Relaxed surfaces of Y4RuS3 (Pm-3m)

Miller indices refer to the conventional cell with roughly a = 5.5 Å. A slab's termination, or an adsorbate's site, needn't be the most stable one. Unless it was free, the lattice is the bulk crystal's, which may come from another functional.

A (100) slab (3 Ru, 9 S and 12 Y atoms), relaxed in r2SCAN with the first 8 atoms held:
24
Lattice="5.5828 0 0 0 5.5828 0 0 0 29.257" pbc="T T F"
Ru 0 0 13.233
Y 2.791 0 13.233
Y 0 2.791 13.233
S 2.791 2.791 13.233
Y 0 0 16.024
S 2.791 0 16.024
S 0 2.791 16.024
Y 2.791 2.791 16.024
Ru 0 0 7.471
S 2.791 2.791 7.618
Y 2.791 0 7.748
Y 0 2.791 7.748
Y 0 0 10.268
S 2.791 0 10.443
S 0 2.791 10.443
Y 2.791 2.791 10.473
Ru 0 0 18.81
S 2.791 2.791 18.786
Y 2.791 0 18.858
Y 0 2.791 18.858
Y 0 0 21.332
Y 2.791 2.791 21.438
S 2.791 0 21.768
S 0 2.791 21.768
